Relaxed crystal structures

Tl2PbBr6 (Fm-3m), relaxed in HSEsol:
{"group": "Fm-3m", "cell": {"a": 10.494}, "sites": [["Tl", "8c", 0.25, 0.25, 0.25], ["Pb", "4a", 0, 0, 0], ["Br", "24e", 0.2539, 0, 0]]}

Tl2PbBr6 (P21/c), no spin, relaxed in HSEsol:
{"group": "P2_1/n", "cell": {"a": 7.257, "b": 7.837, "c": 10.474, "beta": 90.78}, "sites": [["Pb", "2a", 0, 0, 0], ["Tl", "4e", 0.5279, 0.9171, 0.2506], ["Br", "4e", 0.0699, 0.0057, 0.2517], ["Br", "4e", 0.6978, 0.1915, 0.0347], ["Br", "4e", 0.197, 0.2877, 0.9685]]}

TlAuBr3 (I4/mmm), relaxed in HSEsol:
{"group": "I4/mmm", "cell": {"a": 7.54, "c": 11.034}, "sites": [["Tl", "4d", 0, 0.5, 0.25], ["Au", "2a", 0, 0, 0], ["Au", "2b", 0, 0, 0.5], ["Br", "8h", 0.2299, 0.2299, 0], ["Br", "4e", 0, 0, 0.2806]]}

TlCdBr3 (Pm-3m), relaxed in HSEsol:
{"group": "Pm-3m", "cell": {"a": 5.397}, "sites": [["Tl", "1a", 0, 0, 0], ["Cd", "1b", 0.5, 0.5, 0.5], ["Br", "3c", 0, 0.5, 0.5]]}

TlGeBr3 (Pm-3m), relaxed in HSEsol:
{"group": "Pm-3m", "cell": {"a": 5.401}, "sites": [["Tl", "1a", 0, 0, 0], ["Ge", "1b", 0.5, 0.5, 0.5], ["Br", "3c", 0, 0.5, 0.5]]}

Tl4Ge3Br12 (I4/mmm), relaxed in HSEsol:
{"group": "I4/mmm", "cell": {"a": 10.521, "c": 10.336}, "sites": [["Tl", "8f", 0.25, 0.25, 0.25], ["Ge", "2b", 0, 0, 0.5], ["Ge", "4c", 0, 0.5, 0], ["Br", "4e", 0, 0, 0.2547], ["Br", "8i", 0.2554, 0, 0], ["Br", "8j", 0.2513, 0.5, 0], ["Br", "4d", 0, 0.5, 0.25]]}
